Relaxed point defects in MoSiGe (I4mm)

Each is one defect in a periodic cell, named by the atoms that it adds and removes. Nearby atoms may have rearranged, and its site needn't be the most stable one. Unless it was free, the lattice is the bulk crystal's, which may come from another functional.

One interstitial H atom (Ge5HMo5Si5), relaxed in r2SCAN with the lattice free:
16
Lattice="9.8375 -3.283 0 14.7563 -4.9245 -4.0191 16.3966 0.0022 0" pbc="T T T"
Mo 14.756 -4.905 -3.974
Mo 18.033 -4.908 -3.987
Mo 21.31 -4.91 -3.974
Mo 24.581 -4.909 -3.979
Mo 27.881 -4.905 -3.979
Ge 13.114 -3.266 -2.65
Ge 9.815 -3.272 -2.626
Ge 16.413 -3.26 -2.626
Ge 19.653 -3.271 -2.638
Ge 22.972 -3.26 -2.638
Si 14.757 -4.771 -1.277
Si 11.472 -1.762 -1.277
Si 8.195 -1.625 -1.24
Si 14.758 -1.618 -1.23
Si 18.029 -1.63 -1.23
H 21.312 -3.265 -0.809
